Relaxed point defects in HfN (Fm-3m)

Each is one defect in a periodic cell, named by the atoms that it adds and removes. Nearby atoms may have rearranged, and its site needn't be the most stable one. Unless it was free, the lattice is the bulk crystal's, which may come from another functional.

Cu in place of one Hf atom (CuHf26N27), relaxed in r2SCAN:
54
Lattice="6.788 0 -6.788 -6.788 -6.788 0 0 6.788 -6.788" pbc="T T T"
Cu 0.251 0.245 -13.335
N -0.009 -0.01 -11.255
N 2.263 2.261 -11.316
Hf 4.52 2.266 -11.311
Hf 2.268 4.518 -11.31
N 4.526 4.524 -11.315
N 0 -2.275 -9.064
N -2.273 -0.002 -9.064
N 2.272 -0.001 -9.062
N 0.001 2.27 -9.062
Hf 2.268 2.267 -9.06
N 4.526 2.261 -9.052
N 2.264 4.525 -9.052
Hf 4.524 4.522 -9.055
Hf 0 -0.002 -9.004
N -0.008 -4.465 -6.799
N -2.273 -2.275 -6.791
N 2.272 -2.273 -6.79
Hf 0 -2.215 -6.791
N -4.462 -0.01 -6.798
Hf -2.213 -0.003 -6.791
N -0.005 -0.008 -6.796
Hf 2.209 -0.006 -6.795
N 4.466 -0.006 -6.795
Hf -0.004 2.208 -6.795
Hf 4.549 2.221 -6.791
N -2.271 2.27 -6.79
N 2.27 2.268 -6.789
N -0.005 4.464 -6.795
Hf 2.223 4.547 -6.791
Hf -0.004 -0.006 -4.581
Hf 4.549 -0.002 -4.568
Hf 0 4.547 -4.568
Hf -4.517 -4.519 -4.519
N -2.26 -4.528 -4.529
Hf -0.002 -4.536 -4.537
N -4.526 -2.262 -4.529
Hf -2.267 -2.269 -4.528
N 0.001 -2.273 -4.519
Hf -4.534 -0.003 -4.537
N -2.271 -0.001 -4.519
N 2.27 0 -4.521
N 0.002 2.268 -4.521
N -4.526 -4.528 -2.263
Hf -2.267 -4.527 -2.27
Hf -4.526 -2.27 -2.271
N -2.264 -2.265 -2.266
N -0.005 -0.006 -2.323
Hf 0.001 -2.223 -2.224
Hf -2.221 -0.001 -2.224
Hf 2.223 -0.002 -2.242
Hf 0 2.221 -2.242
Hf -4.534 -4.536 -0.004
Hf -2.221 -2.223 -0.002

Cu in place of one N atom (CuHf27N26), relaxed in r2SCAN:
54
Lattice="6.788 0 -6.788 -6.788 -6.788 0 0 6.788 -6.788" pbc="T T T"
Hf 0.004 0.004 -13.572
Hf 4.521 4.521 -13.572
N -0.026 -0.026 -11.313
Cu 2.263 2.263 -11.313
Hf 6.782 4.532 -11.313
N 4.552 4.552 -11.313
Hf 4.532 6.782 -11.313
Hf 0.004 0.004 -9.055
Hf 4.521 0.004 -9.055
Hf 0.004 4.521 -9.055
Hf 4.521 4.521 -9.055
N -0.002 -2.261 -9.049
Hf 2.263 -2.256 -9.044
N -2.261 -0.002 -9.049
N 2.263 -0.026 -9.024
Hf -2.256 2.263 -9.044
N -0.026 2.263 -9.024
N 4.552 2.263 -9.024
Hf 6.782 2.263 -9.044
N 2.263 4.552 -9.024
Hf 2.263 6.782 -9.044
Hf 2.263 2.263 -8.943
N -0.026 -4.525 -6.814
N -2.261 -2.261 -6.79
Hf 0.004 -2.267 -6.784
N 2.263 -2.236 -6.814
N -4.525 -0.026 -6.814
Hf -2.267 0.004 -6.784
N -0.002 -0.002 -6.79
Hf 2.263 -0.006 -6.794
N 4.527 -0.002 -6.79
N -2.236 2.263 -6.814
Hf -0.006 2.263 -6.794
Hf 4.532 2.263 -6.794
N -0.002 4.527 -6.79
Hf 2.263 4.532 -6.794
N 2.263 2.263 -6.746
N -2.304 -4.525 -4.525
Hf -0.107 -4.525 -4.525
N -4.525 -2.304 -4.525
Hf -2.256 -2.256 -4.525
N -0.026 -2.236 -4.525
Hf 2.263 -2.155 -4.525
Hf -4.525 -0.107 -4.525
N -2.236 -0.026 -4.525
Hf -0.006 -0.006 -4.525
N 2.263 0.042 -4.525
Hf -2.155 2.263 -4.525
N 0.042 2.263 -4.525
Hf 2.263 2.263 -4.525
N -4.525 -4.525 -2.304
N -2.261 -2.261 -2.261
N -0.002 -0.002 -2.261
Hf -4.525 -4.525 -0.107
